Relaxed crystal structures

Li4Hf2TiS6 (P21/m), relaxed in r2SCAN:
{"group": "P2_1/m", "cell": {"a": 6.296, "b": 3.57, "c": 19.076, "beta": 90.26}, "sites": [["Li", "2e", 0.0748, 0.25, 0.455], ["Li", "2e", 0.4055, 0.25, 0.5461], ["Li", "2e", 0.7682, 0.25, 0.8423], ["Li", "2e", 0.7686, 0.25, 0.1547], ["Hf", "2e", 0.7126, 0.25, 0.3224], ["Hf", "2e", 0.7132, 0.25, 0.6768], ["Ti", "2e", 0.7317, 0.25, 1], ["S", "2e", 0.08, 0.25, 0.2523], ["S", "2e", 0.0799, 0.25, 0.597], ["S", "2e", 0.0825, 0.25, 0.9283], ["S", "2e", 0.4093, 0.25, 0.4143], ["S", "2e", 0.4107, 0.25, 0.7626], ["S", "2e", 0.4172, 0.25, 0.0771]]}

Li4Hf2TiS6 (P21/m), no spin, relaxed in r2SCAN:
{"group": "P2_1/m", "cell": {"a": 6.256, "b": 3.55, "c": 19.167, "beta": 90.19}, "sites": [["Li", "2e", 0.074, 0.25, 0.4548], ["Li", "2e", 0.4048, 0.25, 0.5459], ["Li", "2e", 0.7597, 0.25, 0.8413], ["Li", "2e", 0.7635, 0.25, 0.1566], ["Hf", "2e", 0.7129, 0.25, 0.3222], ["Hf", "2e", 0.7135, 0.25, 0.6768], ["Ti", "2e", 0.7462, 0.25, 1.0001], ["S", "2e", 0.0804, 0.25, 0.2517], ["S", "2e", 0.0797, 0.25, 0.5976], ["S", "2e", 0.0807, 0.25, 0.926], ["S", "2e", 0.4095, 0.25, 0.4144], ["S", "2e", 0.4113, 0.25, 0.7633], ["S", "2e", 0.4173, 0.25, 0.0747]]}

Na6Li6Hf4Ti3S18 (P-1), relaxed in r2SCAN:
{"group": "P-1", "cell": {"a": 6.496, "b": 11.244, "c": 19.437, "alpha": 95.53, "beta": 93.23, "gamma": 90.05}, "sites": [["Na", "2i", 0.0975, 0.2802, 0.161], ["Na", "2i", 0.1022, 0.604, 0.16], ["Na", "2i", 0.1125, 0.9444, 0.1596], ["Na", "2i", 0.3764, 0.5542, 0.8372], ["Na", "2i", 0.388, 0.894, 0.8384], ["Na", "2i", 0.3929, 0.2184, 0.8367], ["Li", "2i", 0.1671, 0.348, 0.5446], ["Li", "2i", 0.1668, 0.6666, 0.5447], ["Li", "2i", 0.1889, 0.0074, 0.5445], ["Li", "2i", 0.3113, 0.4927, 0.4557], ["Li", "2i", 0.3335, 0.1521, 0.4557], ["Li", "2i", 0.3333, 0.8331, 0.4557], ["Hf", "2i", 0.0277, 0.1949, 0.6708], ["Hf", "2i", 0.0277, 0.8622, 0.6708], ["Hf", "2i", 0.4701, 0.6378, 0.329], ["Hf", "2i", 0.4707, 0.305, 0.329], ["Ti", "2i", 0.2549, 0.0962, 0.9989], ["Ti", "2i", 0.269, 0.4093, 0.9992], ["Ti", "2i", 0.2718, 0.7505, 0.9989], ["S", "2i", 0.0735, 0.9047, 0.932], ["S", "2i", 0.0743, 0.2404, 0.9296], ["S", "2i", 0.0762, 0.5737, 0.9334], ["S", "2i", 0.1331, 0.9855, 0.4131], ["S", "2i", 0.162, 0.3093, 0.4132], ["S", "2i", 0.1616, 0.6616, 0.4131], ["S", "2i", 0.1865, 0.0398, 0.7385], ["S", "2i", 0.2169, 0.363, 0.738], ["S", "2i", 0.2169, 0.7164, 0.738], ["S", "2i", 0.2823, 0.1373, 0.2611], ["S", "2i", 0.2817, 0.7827, 0.2609], ["S", "2i", 0.3132, 0.46, 0.261], ["S", "2i", 0.3384, 0.8384, 0.5869], ["S", "2i", 0.3386, 0.1907, 0.587], ["S", "2i", 0.3677, 0.5145, 0.587], ["S", "2i", 0.4268, 0.2648, 0.0749], ["S", "2i", 0.4284, 0.5962, 0.0722], ["S", "2i", 0.4287, 0.9289, 0.07]]}

NaLi3Hf2S6 (C2/m), no spin, relaxed in r2SCAN:
{"group": "C2/m", "cell": {"a": 6.617, "b": 11.542, "c": 12.893, "beta": 98.69}, "sites": [["Na", "4g", 0, 0.3484, 0], ["S", "4i", 0.761, 0, 0.1424], ["S", "8j", 0.7122, 0.3156, 0.1433], ["Hf", "8j", 0.4239, 0.3344, 0.243], ["S", "4i", 0.1061, 0, 0.3702], ["S", "8j", 0.1398, 0.3216, 0.3704], ["Li", "4i", 0.2051, 0, 0.5692], ["Li", "8j", 0.1791, 0.3413, 0.5684]]}

BaSrHfFePN2H (Pmmn), relaxed in r2SCAN:
{"group": "Pmmn", "origin": 2, "cell": {"a": 4.158, "b": 4.022, "c": 16.597}, "sites": [["Fe", "2b", 0.25, 0.75, -0.0031], ["P", "2a", 0.25, 0.25, 0.0714], ["Sr", "2a", 0.25, 0.25, 0.8317], ["H", "2b", 0.25, 0.75, 0.2199], ["Ba", "2a", 0.25, 0.25, 0.3234], ["N", "2a", 0.25, 0.25, 0.6636], ["Hf", "2a", 0.25, 0.25, 0.5446], ["N", "2b", 0.25, 0.75, 0.4967]]}

BaSrHfFePN2H (P4/nmm), relaxed in r2SCAN:
{"group": "P4/nmm", "origin": 2, "cell": {"a": 4.261, "c": 15.331}, "sites": [["Fe", "2a", 0.75, 0.25, 0], ["P", "2c", 0.25, 0.25, 0.0759], ["Sr", "2c", 0.25, 0.25, 0.8243], ["N", "4f", 0.75, 0.25, 0.2797], ["Hf", "2c", 0.25, 0.25, 0.2773], ["H", "2c", 0.25, 0.25, 0.4127], ["Ba", "2c", 0.25, 0.25, 0.6072]]}

Hf3Fe6H8 (I41/a), relaxed in r2SCAN:
{"group": "I4_1/a", "origin": 2, "cell": {"a": 5.253, "c": 22.563}, "sites": [["Hf", "4a", 0, 0.25, 0.125], ["Hf", "8e", 0, 0.25, 0.4577], ["Fe", "8c", 0, 0, 0], ["Fe", "16f", 0.0014, 0.0033, 0.3327], ["H", "16f", 0.1867, 0.934, 0.1438], ["H", "16f", 0.1864, 0.9325, 0.4799]]}

Hf3Fe6H8 (I41/a), relaxed in PBEsol:
{"group": "I4_1/a", "origin": 2, "cell": {"a": 5.064, "c": 22.312}, "sites": [["Hf", "4a", 0, 0.25, 0.125], ["Hf", "8e", 0, 0.25, 0.456], ["Fe", "8c", 0, 0, 0], ["Fe", "16f", 0.0089, 0.0075, 0.3318], ["H", "16f", 0.2117, 0.9284, 0.1422], ["H", "16f", 0.1979, 0.9215, 0.4787]]}

HfFeGaH (P4/nmm), relaxed in PBEsol:
{"group": "P4/nmm", "origin": 2, "cell": {"a": 3.688, "c": 6.959}, "sites": [["Hf", "2c", 0.25, 0.25, 0.1506], ["Fe", "2b", 0.75, 0.25, 0.5], ["Ga", "2c", 0.25, 0.25, 0.7253], ["H", "2a", 0.75, 0.25, 0]]}

MgHfFe2Si2H2 (P4mm), relaxed in PBEsol:
{"group": "P4mm", "cell": {"a": 3.685, "c": 6.659}, "sites": [["H", "2c", 0.5, 0, 0], ["Hf", "1a", 0, 0, 0.1354], ["Si", "1b", 0.5, 0.5, 0.2941], ["Fe", "2c", 0.5, 0, 0.4897], ["Si", "1a", 0, 0, 0.6913], ["Mg", "1b", 0.5, 0.5, 0.8201]]}

Hf3Cr3Si3H2 (Pmmn), relaxed in r2SCAN:
{"group": "Pmmn", "origin": 2, "cell": {"a": 3.712, "b": 11.121, "c": 7.09}, "sites": [["Hf", "2b", 0.25, 0.75, 0.1474], ["Hf", "4e", 0.25, 0.082, 0.1471], ["Cr", "2a", 0.25, 0.25, 0.495], ["Cr", "4e", 0.25, 0.5846, 0.5025], ["Si", "2b", 0.25, 0.75, 0.741], ["Si", "4e", 0.25, 0.0865, 0.7294], ["H", "4e", 0.25, 0.58, -0.0002]]}

Hf7Fe6Ge6H8 (I4/mmm), relaxed in r2SCAN:
{"group": "I4/mmm", "cell": {"a": 3.685, "c": 47.591}, "sites": [["Hf", "2a", 0, 0, 0], ["Hf", "4e", 0, 0, 0.4553], ["Hf", "4e", 0, 0, 0.1525], ["Hf", "4e", 0, 0, 0.304], ["Ge", "4e", 0, 0, 0.064], ["Ge", "4e", 0, 0, 0.3675], ["Ge", "4e", 0, 0, 0.2159], ["Fe", "8g", 0, 0.5, 0.0984], ["Fe", "4d", 0, 0.5, 0.25], ["H", "8g", 0, 0.5, 0.0211], ["H", "8g", 0, 0.5, 0.1743]]}
